Relaxed surfaces of Ca3Cl2C16 (R-3m)

Miller indices refer to the conventional cell with roughly a = 5.0 Å, c = 38.5 Å. A slab's termination, or an adsorbate's site, needn't be the most stable one. Unless it was free, the lattice is the bulk crystal's, which may come from another functional.

A (0001) slab (16 C, 3 Ca and 2 Cl atoms), relaxed in r2SCAN+rVV10 with the first 3 atoms held:
21
Lattice="4.9705 0 0 -2.4853 4.3046 0 0 0 25.3491" pbc="T T F"
Ca 0 0 11.914
Cl 0 2.87 12.735
Cl 0 0 14.727
Ca 0 0 7.493
C 0 2.87 9.618
C 1.25 0.722 9.702
C 3.72 0.722 9.702
C 0 1.446 9.673
C 2.485 1.435 9.694
C 2.485 2.861 9.702
C -1.233 3.582 9.673
C 1.233 3.582 9.673
Ca 0 2.87 15.534
C 0 0 17.832
C 2.485 0.003 17.799
C 0 1.429 17.819
C 2.485 1.435 17.767
C 1.245 2.151 17.799
C 3.726 2.151 17.799
C -1.247 3.59 17.819
C 1.247 3.59 17.819

A (10-17) slab (64 C, 12 Ca and 8 Cl atoms), relaxed in r2SCAN+rVV10 with the first 32 atoms held:
84
Lattice="4.9705 0 0 -2.4853 15.9905 0 0 0 27.8825" pbc="T T F"
C 1.233 1.908 11.467
C 3.737 1.908 11.467
Ca 2.485 9.627 11.683
C 2.485 2.384 12.009
C 0 2.313 12.056
Ca 0 15.758 12.267
C 0 13.14 12.524
C 2.485 13.212 12.477
Ca 0 5.898 12.85
C 0 3.25 13.129
C 2.485 3.278 13.12
C -1.252 13.616 13.066
C 1.252 13.616 13.066
Cl 2.485 7.438 13.45
C 1.25 3.728 13.674
C 3.72 3.728 13.674
C -1.25 14.501 14.209
C 1.25 14.501 14.209
Cl 2.485 10.791 14.432
C 1.252 4.612 14.817
C 3.718 4.612 14.817
C 0 14.979 14.753
C 2.485 14.95 14.762
Ca 0 12.331 15.033
C 2.485 5.017 15.405
C 0 5.088 15.359
Ca 0 2.471 15.616
C 0 15.916 15.827
C 2.485 15.844 15.873
Ca 2.485 8.602 16.199
C 1.252 0.33 16.415
C 3.718 0.33 16.415
Cl 2.485 4.842 7.426
Ca 0 6.551 7.708
C -1.232 8.585 8.047
C 1.232 8.585 8.047
Ca 2.485 12.814 8.04
C 0 9.247 8.382
C 2.485 9.188 8.387
C -1.242 14.735 8.546
C 1.242 14.735 8.546
C 0 15.32 8.923
C 2.485 15.339 8.946
C 0 10.446 9.201
C 2.485 10.404 9.216
Ca 2.485 3.334 9.612
C -1.236 10.953 9.696
C 1.236 10.953 9.696
C 2.485 0.503 9.803
C 0 0.48 9.853
Cl 0 4.875 10.135
C 1.236 0.997 10.334
C 3.734 0.997 10.334
C -1.239 11.909 10.777
C 1.239 11.909 10.777
C 2.485 12.356 11.338
C 0 12.316 11.356
Cl 0 8.422 11.593
Cl 0 9.806 16.289
C 0 5.913 16.527
C 2.485 5.872 16.544
C 1.239 6.32 17.106
C 3.732 6.32 17.106
C 1.249 1.242 17.548
C 3.721 1.242 17.548
Cl 0 13.353 17.748
C 2.485 1.758 18.029
C 0 1.735 18.079
C 1.236 7.276 18.186
C 3.734 7.276 18.186
Ca 2.485 14.895 18.27
C 0 7.783 18.681
C 2.485 7.825 18.667
C 2.485 2.89 18.936
C 0 2.908 18.96
C 1.242 3.494 19.336
C 3.728 3.494 19.336
C 0 8.981 19.501
C 2.485 9.041 19.496
Ca 2.485 5.414 19.842
C -1.232 9.644 19.836
C 1.232 9.644 19.836
Ca 0 11.678 20.175
Cl 2.485 13.387 20.457

A (0001) slab (32 C, 6 Ca and 4 Cl atoms), relaxed in r2SCAN+rVV10:
42
Lattice="4.9705 0 0 0 8.6092 0 0 0 27.4623" pbc="T T F"
Ca 0 8.581 7.549
C 0 2.851 9.61
C 1.237 3.561 9.623
C 3.733 3.561 9.623
C 1.239 4.99 9.642
C 3.731 4.99 9.642
C 2.485 5.713 9.638
C 2.485 7.137 9.629
C 1.25 0.701 9.716
C 3.721 0.701 9.716
C 0 1.425 9.68
C 2.485 1.418 9.7
C 2.485 2.843 9.66
C 0 5.7 9.677
C 0 7.131 9.708
C 1.251 7.852 9.686
C 3.719 7.852 9.686
Ca 2.485 4.294 11.906
Ca 0 8.587 11.915
Cl 0 2.878 12.728
Cl 2.485 7.161 12.746
Cl 2.485 4.318 14.716
Cl 0 8.601 14.734
Ca 0 2.892 15.548
Ca 2.485 7.185 15.556
C 1.25 2.169 17.746
C 3.721 2.169 17.746
C 2.485 0.027 17.803
C 0 1.445 17.783
C 2.485 1.452 17.763
C 1.251 3.627 17.776
C 3.719 3.627 17.776
C 0 4.348 17.754
C 2.485 4.342 17.834
C 0 5.779 17.785
C 2.485 5.766 17.824
C 1.239 6.489 17.82
C 3.731 6.489 17.82
C 1.237 7.918 17.839
C 3.733 7.918 17.839
C 0 0.018 17.852
Ca 0 2.898 19.913

A (01-18) slab (64 C, 12 Ca and 8 Cl atoms), relaxed in r2SCAN+rVV10 with the first 32 atoms held:
84
Lattice="4.9705 0 0 0 16.9286 0 0 0 27.3793" pbc="T T F"
C 2.485 11.671 11.431
C 0 11.727 11.496
C 0 5.585 11.673
C 2.485 5.598 11.7
Ca 0 14.327 11.93
Ca 2.485 8.172 12.108
Ca 0 2.016 12.286
C 2.485 10.746 12.515
C 0 10.759 12.542
C 0 4.617 12.72
C 2.485 4.673 12.784
C 1.235 10.277 13.068
C 3.736 10.277 13.068
C 1.252 4.15 13.27
C 3.718 4.15 13.27
Cl 2.485 13.958 13.542
Cl 0 16.395 13.838
C 1.233 9.275 14.109
C 3.737 9.275 14.109
C 1.25 3.148 14.312
C 3.72 3.148 14.312
C 0 8.752 14.595
C 2.485 8.808 14.659
C 2.485 2.666 14.837
C 0 2.679 14.864
Ca 2.485 11.409 15.094
Ca 0 5.253 15.272
Ca 2.485 16.026 15.449
C 0 7.827 15.679
C 2.485 7.84 15.706
C 2.485 1.698 15.884
C 0 1.754 15.948
Ca 0 11.389 7.964
C 1.247 15.323 8.014
C 3.723 15.323 8.014
Cl 0 3.985 8.312
C 0 14.73 8.372
C 2.485 14.7 8.401
Ca 2.485 0.327 8.474
C 1.242 9.457 8.481
C 3.729 9.457 8.481
C 0 8.83 8.848
C 2.485 8.849 8.821
Ca 2.485 4.792 9.198
C 0 13.624 9.335
C 2.485 13.596 9.343
C 2.485 7.616 9.618
C 0 7.637 9.675
C 1.248 13.112 9.854
C 3.723 13.112 9.854
C 1.237 7.079 10.104
C 3.734 7.079 10.104
Cl 2.485 2.356 10.617
Cl 0 16.816 10.612
C 1.248 12.145 10.916
C 3.722 12.145 10.916
C 1.236 6.056 11.143
C 3.735 6.056 11.143
C 1.249 7.369 16.236
C 3.721 7.369 16.236
C 1.237 1.28 16.463
C 3.733 1.28 16.463
Cl 0 11.069 16.762
Cl 2.485 13.538 16.767
C 1.249 6.346 17.275
C 3.722 6.346 17.275
C 1.238 0.313 17.526
C 3.733 0.313 17.526
C 2.485 5.788 17.705
C 0 5.809 17.762
C 2.485 16.73 18.045
C 0 16.758 18.036
Ca 0 8.633 18.182
C 2.485 4.595 18.531
C 0 4.576 18.558
C 1.243 3.968 18.899
C 3.727 3.968 18.899
Ca 0 13.098 18.905
C 2.485 15.623 19.007
C 0 15.654 18.978
Cl 2.485 9.44 19.067
Ca 2.485 2.036 19.416
C 1.238 15.031 19.366
C 3.733 15.031 19.366

A (0 1 -1 11) slab (64 C, 12 Ca and 8 Cl atoms), relaxed in r2SCAN+rVV10 with the first 31 atoms held:
84
Lattice="4.9705 0 0 2.4853 20.0981 0 0 0 25.4007" pbc="T T F"
C 2.485 13.11 10.734
C 4.971 13.156 10.807
Cl 2.485 7.848 11.027
C 3.737 12.562 11.204
C 6.204 12.562 11.204
Ca 4.971 2.726 11.483
C 2.485 19.204 11.526
C 4.971 19.195 11.497
C 3.72 18.645 11.969
C 6.221 18.645 11.969
C 3.736 11.409 12.075
C 6.205 11.409 12.075
C 2.485 10.859 12.547
C 4.971 10.851 12.518
Ca 4.971 7.23 12.561
C 3.718 17.492 12.84
C 6.223 17.492 12.84
Cl 2.485 2.108 13.016
C 2.485 16.899 13.237
C 4.971 16.944 13.309
C 4.971 9.73 13.399
Ca 2.485 13.337 13.354
C 2.485 9.775 13.471
Cl 4.971 4.468 13.692
C 1.252 9.182 13.869
C 3.718 9.182 13.869
Ca 4.971 19.444 14.148
C 2.485 15.815 14.162
C 4.971 15.823 14.191
C 3.736 15.265 14.634
C 6.205 15.265 14.634
Cl 2.481 8.711 7.316
C 1.243 4.262 7.722
C 3.722 4.264 7.724
C 2.483 3.583 8.006
C 4.967 3.601 7.967
Ca 3.711 18.735 8.137
Ca 2.48 6.256 8.17
C 4.964 16.747 8.416
C 2.479 16.758 8.47
C 2.485 2.339 8.731
C 4.967 2.347 8.699
C 3.718 16.071 8.711
C 6.214 16.091 8.693
Cl 4.968 10.698 8.843
C 1.241 1.768 9.133
C 3.726 1.77 9.141
C 3.723 14.802 9.435
C 6.214 14.808 9.42
Ca 2.483 10.186 9.473
C 2.481 14.246 9.863
C 4.971 14.23 9.854
C 1.245 0.665 10.056
C 3.725 0.661 10.052
C 2.486 0.128 10.512
C 4.967 0.145 10.549
Cl 4.977 5.332 10.592
Ca 5.009 16.611 10.846
C 1.248 8.071 14.779
C 3.719 8.072 14.78
C 2.485 7.528 15.239
C 4.967 7.52 15.235
Ca 2.568 3.802 15.275
C 3.734 14.098 15.503
C 6.207 14.098 15.502
Cl 2.481 18.83 15.681
C 4.97 13.481 15.844
C 2.485 13.489 15.893
Cl 2.488 1.183 16.21
C 2.484 6.443 16.173
C 4.965 6.45 16.181
C 2.485 12.152 16.496
C 4.971 12.173 16.474
C 1.235 5.899 16.61
C 3.728 5.893 16.626
C 3.727 11.501 16.741
C 6.214 11.501 16.741
Ca 2.479 16.291 16.659
Ca 4.971 9.53 16.919
C 1.232 4.7 17.431
C 3.726 4.684 17.453
C 2.479 4.096 17.821
C 4.961 4.052 17.76
Ca 1.262 2.211 18.374

A (01-15) slab (48 C, 9 Ca and 6 Cl atoms), relaxed in r2SCAN+rVV10 with the first 25 atoms held:
63
Lattice="4.9705 0 0 2.4853 14.3625 0 0 0 26.5177" pbc="T T F"
C 1.252 1.517 11.239
C 3.718 1.517 11.239
C 3.718 10.695 11.55
C 6.223 10.695 11.55
Ca 4.971 3.815 11.729
C 2.485 1.114 11.828
C 4.971 1.183 11.879
C 3.72 9.948 12.786
C 6.221 9.948 12.786
C 2.485 0.45 13.089
C 4.971 0.469 13.113
Cl 4.971 6.252 13.135
Ca 4.971 12.212 13.259
Cl 2.485 3.81 13.383
C 2.485 9.593 13.405
C 4.971 9.612 13.428
C 1.235 0.115 13.731
C 3.736 0.115 13.731
C 2.485 8.879 14.639
C 4.971 8.948 14.689
Ca 2.485 6.247 14.788
C 3.718 13.729 14.968
C 6.223 13.729 14.968
C 3.737 8.545 15.279
C 6.204 8.545 15.279
C 1.248 3.903 7.665
C 3.723 3.903 7.665
Ca 2.485 5.887 7.864
C 4.971 3.403 8.144
C 2.485 3.379 8.177
Ca 4.971 0.076 8.533
C 4.971 2.562 9.347
C 2.485 2.541 9.362
C 3.727 12.659 9.447
C 6.214 12.659 9.447
Cl 2.485 8.203 9.598
Cl 4.971 5.868 9.867
C 2.485 12.132 9.944
C 4.971 12.14 9.911
C 1.248 2.203 9.977
C 3.723 2.203 9.977
Ca 4.971 8.327 10.946
C 4.971 11.109 10.957
C 2.485 11.158 11.018
C 2.485 13.267 15.5
Ca 2.485 1.735 15.572
C 4.971 13.316 15.56
C 3.733 7.859 16.541
C 6.208 7.859 16.541
C 2.485 12.292 16.574
C 4.971 12.284 16.607
Cl 2.485 4.194 16.651
Cl 4.971 1.859 16.92
C 3.727 11.765 17.071
C 6.214 11.765 17.071
C 2.485 7.5 17.171
C 4.971 7.521 17.156
Ca 2.485 9.986 17.985
C 4.971 6.683 18.341
C 2.485 6.659 18.374
Ca 4.971 4.175 18.654
C 1.237 6.159 18.853
C 3.733 6.159 18.853

A (10-14) slab (48 C, 9 Ca and 6 Cl atoms), relaxed in r2SCAN+rVV10 with the first 27 atoms held:
63
Lattice="4.9705 0 0 0 13.7023 0 0 0 28.1932" pbc="T T F"
Ca 0 2.491 11.687
Ca 2.485 12.292 11.907
C 0 5.127 12.064
C 2.485 5.097 12.065
C 1.235 9.987 12.175
C 3.736 9.987 12.175
Cl 0 13.639 12.866
C 0 5.773 13.334
C 2.485 5.692 13.361
C 1.233 10.565 13.5
C 3.737 10.565 13.5
Ca 2.485 8.293 13.751
C 1.233 6.021 14.003
C 3.737 6.021 14.003
C 2.485 10.894 14.142
C 0 10.813 14.169
Cl 0 2.947 14.637
C 1.235 6.6 15.328
C 3.736 6.6 15.328
C 0 11.459 15.439
C 2.485 11.489 15.437
Ca 2.485 4.294 15.596
Ca 0 0.393 15.816
C 0 6.9 15.974
C 2.485 6.93 15.972
C 1.25 11.79 16.084
C 3.72 11.79 16.084
C 1.237 5.831 7.395
C 3.734 5.831 7.395
Ca 0 7.981 7.458
C 2.485 5.377 7.938
C 0 5.343 7.951
C 0 4.785 9.28
C 2.485 4.786 9.26
C 1.233 8.968 9.447
C 3.737 8.968 9.447
C 1.246 4.694 9.976
C 3.724 4.694 9.976
C 0 9.221 10.148
C 2.485 9.211 10.108
Cl 2.485 1.323 10.971
C 1.245 4.895 11.393
C 3.725 4.895 11.393
C 0 9.729 11.509
C 2.485 9.724 11.49
Cl 2.485 1.534 16.111
C 0 7.621 17.209
C 2.485 7.629 17.256
C 1.25 12.399 17.404
C 3.721 12.399 17.404
C 1.238 7.952 17.877
C 3.733 7.952 17.877
C 0 12.788 18.018
C 2.485 12.761 18.012
Ca 0 10.015 18.126
Cl 2.485 4.628 18.366
C 2.485 0.024 19.098
C 0 0.079 19.106
Ca 0 6.248 19.246
C 1.253 0.597 19.567
C 3.717 0.597 19.567
Ca 2.485 2.531 20.333
Cl 0 4.194 21.022

A (10-14) slab (80 C, 15 Ca and 10 Cl atoms), relaxed in r2SCAN+rVV10 with the first 27 atoms held:
105
Lattice="4.9705 0 0 0 13.7023 0 0 0 36.0108" pbc="T T F"
Ca 2.485 4.294 15.596
Ca 0 0.393 15.816
C 0 6.9 15.974
C 2.485 6.93 15.972
C 1.25 11.79 16.084
C 3.72 11.79 16.084
Cl 2.485 1.74 16.774
C 2.485 7.576 17.242
C 0 7.495 17.27
C 1.252 12.368 17.408
C 3.718 12.368 17.408
Ca 0 10.096 17.66
C 1.252 7.824 17.912
C 3.718 7.824 17.912
C 2.485 12.616 18.078
C 0 12.697 18.051
Cl 2.485 4.75 18.546
C 1.25 8.403 19.236
C 3.72 8.403 19.236
C 0 13.292 19.346
C 2.485 13.262 19.348
Ca 0 6.097 19.505
Ca 2.485 2.196 19.724
C 0 8.733 19.881
C 2.485 8.703 19.883
C 1.235 13.593 19.993
C 3.736 13.593 19.993
C 1.236 6.059 7.358
C 3.734 6.059 7.358
Ca 0 8.206 7.354
C 0 5.571 7.915
C 2.485 5.602 7.898
C 0 4.992 9.234
C 2.485 4.994 9.212
C 1.234 9.179 9.341
C 3.737 9.179 9.341
C 1.247 4.884 9.927
C 3.724 4.884 9.927
C 0 9.417 10.049
C 2.485 9.41 10.008
Cl 2.485 1.472 11.068
C 1.247 5.016 11.351
C 3.724 5.016 11.351
C 0 9.876 11.425
C 2.485 9.88 11.403
Ca 0 2.648 11.636
C 0 5.226 12.032
C 2.485 5.173 12.039
C 1.237 10.108 12.097
C 3.733 10.108 12.097
Ca 2.485 12.487 12.114
Cl 0 0 12.902
C 2.485 5.69 13.371
C 0 5.762 13.351
C 1.234 10.597 13.474
C 3.736 10.597 13.474
Ca 2.485 8.318 13.709
C 1.234 6.016 14.009
C 3.736 6.016 14.009
C 2.485 10.904 14.128
C 0 10.824 14.15
Cl 0 2.96 14.624
C 1.236 6.6 15.334
C 3.734 6.6 15.334
C 0 11.453 15.439
C 2.485 11.485 15.435
Cl 0 3.462 20.61
C 0 9.388 21.147
C 2.485 9.277 21.185
C 1.234 0.4 21.351
C 3.737 0.4 21.351
Ca 2.485 11.834 21.439
C 1.235 9.617 21.821
C 3.735 9.617 21.821
C 0 0.601 22.036
C 2.485 0.676 22.015
Cl 0 6.612 22.376
C 1.24 10.243 23.119
C 3.73 10.243 23.119
Ca 2.485 7.738 23.301
C 0 1.16 23.353
C 2.485 1.191 23.352
Ca 0 3.885 23.477
Cl 2.485 4.908 23.492
C 0 10.59 23.721
C 2.485 10.592 23.76
C 1.248 1.478 23.997
C 3.722 1.478 23.997
C 0 11.271 24.982
C 2.485 11.263 25.051
C 1.249 2.226 25.24
C 3.722 2.226 25.24
C 1.236 11.562 25.677
C 3.735 11.562 25.677
C 0 2.685 25.804
C 2.485 2.653 25.803
Cl 2.485 8.164 26.032
Ca 0 13.592 26.031
C 2.485 3.709 26.797
C 0 3.761 26.807
Ca 0 9.833 26.971
C 1.252 4.304 27.24
C 3.718 4.304 27.24
Ca 2.485 6.2 28.078
Cl 0 7.833 28.794

A (11-23) slab (80 C, 15 Ca and 10 Cl atoms), relaxed in r2SCAN+rVV10 with the first 37 atoms held:
105
Lattice="8.6092 0 0 -1.4349 12.6881 0 0 0 27.2002" pbc="T T F"
C 0.009 9.559 11.524
C 1.435 9.561 11.524
C 4.305 9.642 11.54
C 5.729 9.588 11.529
Ca 7.174 11.714 11.954
C 2.87 1.099 12.368
C 1.446 1.153 12.379
C 5.739 1.18 12.384
C 7.165 1.182 12.385
C 2.148 9.317 12.735
C 3.593 9.347 12.739
C 6.452 9.314 12.75
Ca 0 3.345 12.817
C -0.712 9.343 12.757
Cl 2.87 4.15 12.978
Cl 0 6.104 13.368
Ca 2.87 6.909 13.529
C 0.722 0.937 13.611
C 3.582 0.911 13.588
C 5.027 0.94 13.596
C 7.886 0.907 13.607
C 1.424 9.101 13.967
C 4.314 9.072 13.961
C 5.739 9.074 13.961
C 0 9.155 13.977
Ca 2.87 11.228 14.391
C 7.174 0.612 14.805
C 1.435 0.693 14.821
C 2.861 0.695 14.822
C 5.75 0.666 14.816
C 2.148 8.827 15.187
C 6.452 8.83 15.172
C -0.712 8.86 15.176
C 3.593 8.856 15.194
Ca 4.305 2.858 15.254
Cl 7.174 3.664 15.415
Cl 4.305 5.617 15.805
Ca 0.779 12.681 7.669
C 5.875 2.487 7.8
C 7.159 2.676 7.764
Ca 0.735 3.89 7.766
Cl 3.168 5.308 7.814
C 3.529 10.378 7.928
C 2.206 10.542 7.944
C 6.525 10.491 8.013
C -0.797 10.627 7.994
Ca 2.698 7.929 8.646
C 0.71 1.767 8.699
C 3.578 1.793 8.672
C 4.996 1.943 8.741
C 7.924 1.934 8.774
C 4.301 10.115 9.105
C 5.713 10.113 9.101
C 0.004 10.228 9.12
C 1.427 10.231 9.125
Cl 0.322 6.484 9.27
C 2.902 1.545 9.893
C 1.427 1.551 9.903
C 7.159 1.629 9.953
C 5.746 1.655 9.97
Ca 4.166 3.918 10.134
C -0.72 9.837 10.297
C 6.454 9.817 10.297
C 2.155 9.893 10.332
C 3.58 9.911 10.335
Cl 4.064 6.675 10.864
C 0.728 1.387 11.147
C 3.59 1.341 11.161
C 5.017 1.384 11.174
C 7.889 1.378 11.156
Ca 7.113 7.244 11.194
Cl 6.599 4.539 11.3
C 0.724 0.302 16.008
C 3.578 0.327 16.035
C 7.897 0.318 15.997
C 5.017 0.373 16.026
Ca 7.15 6.325 16.188
C 0.003 8.615 16.398
C 1.427 8.588 16.39
C 4.313 8.66 16.409
C 5.729 8.651 16.407
C 7.166 0.02 17.188
C 1.462 12.447 17.173
C -0.017 12.521 17.197
C 4.307 12.678 17.187
C 2.144 8.322 17.59
C 3.597 8.351 17.603
C -0.712 8.453 17.636
C 6.443 8.459 17.644
Ca 0.368 2.195 17.744
Cl 2.946 3.195 17.727
Cl 0.07 4.957 18.141
C 2.18 11.873 18.234
C 3.581 12.112 18.283
C -0.719 12.209 18.377
C 6.467 12.36 18.377
Ca 2.757 6.093 18.571
C 1.391 8.121 18.816
C 4.337 8.055 18.811
C 0.048 8.309 18.847
C 5.693 8.238 18.851
C 4.376 11.709 19.426
C 5.687 11.936 19.524
Ca 2.749 9.969 19.675
Ca 7.25 10.134 19.71

A (1 0 -1 10) slab (64 C, 12 Ca and 8 Cl atoms), relaxed in r2SCAN+rVV10 with the first 38 atoms held:
84
Lattice="4.9705 0 0 0 18.992 0 0 0 25.8093" pbc="T T F"
C 0 2.531 10.78
C 2.485 2.468 10.838
C 1.235 14.845 10.808
C 3.736 14.845 10.808
Ca 2.485 6.137 10.988
Cl 0 7.759 11.307
C 0 15.385 11.274
C 2.485 15.412 11.26
Ca 0 0 11.495
C 0 3.607 11.716
C 2.485 3.58 11.729
Cl 0 11.233 11.682
Ca 2.485 12.855 12.002
C 1.235 4.147 12.181
C 3.736 4.147 12.181
C 0 16.461 12.209
C 2.485 16.524 12.151
C 1.252 17.025 12.659
C 3.718 17.025 12.659
C 1.233 5.219 13.15
C 3.737 5.219 13.15
C 2.485 5.783 13.6
C 1.25 18.097 13.628
C 3.72 18.097 13.628
C 0 5.721 13.658
Ca 0 9.389 13.808
Cl 2.485 11.012 14.127
C 2.485 18.637 14.094
C 0 18.664 14.08
Ca 2.485 3.252 14.315
C 0 6.833 14.549
C 2.485 6.859 14.536
Cl 2.485 14.485 14.502
Ca 0 16.107 14.822
C 2.485 0.721 15.029
C 0 0.784 14.971
C 1.25 7.399 15.001
C 3.72 7.399 15.001
Cl 2.485 3.746 7.618
Ca 2.485 15.298 7.824
C 1.243 17.276 8.063
C 3.727 17.276 8.063
Ca 0 2.76 8.152
C 0 17.915 8.333
C 1.231 11.279 8.403
C 3.739 11.279 8.403
C 2.485 17.939 8.36
Cl 2.485 7.523 8.692
Ca 0 9.229 8.716
C 2.485 11.915 8.678
C 0 11.981 8.651
C 0 0.24 8.986
C 2.485 0.22 9.057
C 1.251 0.821 9.426
C 3.719 0.821 9.426
C 0 13.239 9.377
C 2.485 13.188 9.413
C 1.235 13.777 9.84
C 3.736 13.777 9.84
C 1.251 1.956 10.342
C 3.719 1.956 10.342
C 1.234 1.296 15.468
C 3.737 1.296 15.468
C 1.251 8.467 15.969
C 3.72 8.467 15.969
C 1.234 2.431 16.384
C 3.736 2.431 16.384
C 2.485 9.005 16.432
C 0 9.056 16.396
C 0 3.032 16.753
C 2.485 3.012 16.823
C 0 10.33 17.131
Ca 2.485 13.015 17.094
Cl 0 14.722 17.117
C 2.485 10.263 17.159
C 0 4.306 17.449
C 1.254 10.965 17.406
C 3.717 10.965 17.406
C 2.485 4.329 17.476
Ca 2.485 0.492 17.658
C 1.242 4.968 17.746
C 3.728 4.968 17.746
Ca 0 6.947 17.986
Cl 0 18.498 18.191

A (11-29) slab (80 C, 15 Ca and 10 Cl atoms), relaxed in r2SCAN+rVV10 with the first 34 atoms held:
105
Lattice="8.6092 0 0 -1.4349 14.5052 0 0 0 25.6796" pbc="T T F"
Cl 2.87 11.754 11.277
Ca 5.739 12.458 11.699
C 2.148 0.48 11.774
C 3.593 0.505 11.79
C 6.452 0.488 11.76
C 7.897 0.514 11.774
Ca 2.87 3.008 11.831
C 2.147 5.511 11.871
C 3.592 5.536 11.888
C 6.451 5.502 11.888
C 7.896 5.528 11.901
Ca 7.174 8.063 11.963
Cl 1.435 8.768 12.385
C 0 14.352 12.834
C 4.294 14.376 12.848
C 7.183 14.35 12.833
C 5.739 4.821 12.917
C 4.316 4.868 12.945
C 2.87 14.423 12.876
C 0 4.892 12.96
C 1.426 4.893 12.961
Cl 7.174 10.476 13.409
Ca 1.435 11.181 13.831
C 0.713 13.716 13.892
C 2.158 13.742 13.906
C 5.018 13.708 13.905
C 6.462 13.732 13.922
Ca 7.174 1.731 13.963
C 2.147 4.224 14.019
C 6.451 4.234 14.003
C 3.592 4.251 14.033
C 7.896 4.259 14.02
Ca 2.87 6.785 14.094
Cl 5.739 7.49 14.517
Ca 2.889 5.694 7.101
C 2.219 8.077 7.721
C 3.53 8.127 7.745
C -0.744 8.174 7.773
C 6.509 8.168 7.753
Ca 7.321 10.415 7.88
C 3.565 3.698 8.047
Ca 7.154 4.553 8.046
C 2.176 3.711 8.051
Cl 1.442 11.333 8.199
C 4.335 7.343 8.645
C 5.752 7.32 8.621
C 0.002 7.337 8.653
C 1.42 7.34 8.654
C 4.32 2.748 8.825
C 1.413 2.775 8.84
C -0.004 2.837 8.881
C 5.737 2.812 8.871
Cl 7.233 12.793 9.399
C 3.591 1.833 9.667
C 2.138 1.855 9.68
C 2.16 6.691 9.72
C 3.592 6.703 9.718
C 6.46 6.679 9.698
C 7.895 6.679 9.706
Ca 1.273 13.585 9.69
C 6.433 1.981 9.763
C 7.912 2.006 9.779
Ca 2.849 9.415 9.786
Cl 5.611 9.912 10.416
C 4.318 1.119 10.697
C 1.414 1.161 10.721
C 5.741 1.172 10.72
C -0.004 1.227 10.756
C 0.013 6.084 10.8
C 1.433 6.079 10.786
C 4.312 6.126 10.811
C 5.733 6.101 10.806
C 1.442 3.495 15.034
C 4.307 13.147 15.014
C -0.016 13.178 15
C 2.884 13.155 14.994
C 7.172 13.198 15.036
C 4.297 3.546 15.07
C 0.021 3.581 15.076
C 5.722 3.621 15.101
Cl 2.696 9.254 15.337
C 2.154 2.697 15.984
C 3.587 2.718 16
C 6.464 2.928 16.134
C 7.893 2.91 16.12
Ca 7.192 5.759 16.089
C 2.163 12.549 16.074
C 0.71 12.565 16.068
C 4.994 12.595 16.141
C 6.478 12.629 16.149
Cl 1.218 6.389 16.328
C 1.36 1.833 16.844
C 4.383 1.854 16.857
C 0.044 1.993 16.893
C 5.702 2.006 16.904
C -0.019 11.933 17.131
C 2.884 11.895 17.136
C 4.304 11.941 17.177
C 7.175 11.997 17.186
Ca 2.885 0.024 17.622
Ca 1.213 8.8 17.751
Cl 7.061 7.781 17.985
C 0.727 11.03 17.975
C 2.11 10.988 17.967
Ca 5.811 10.393 18.209
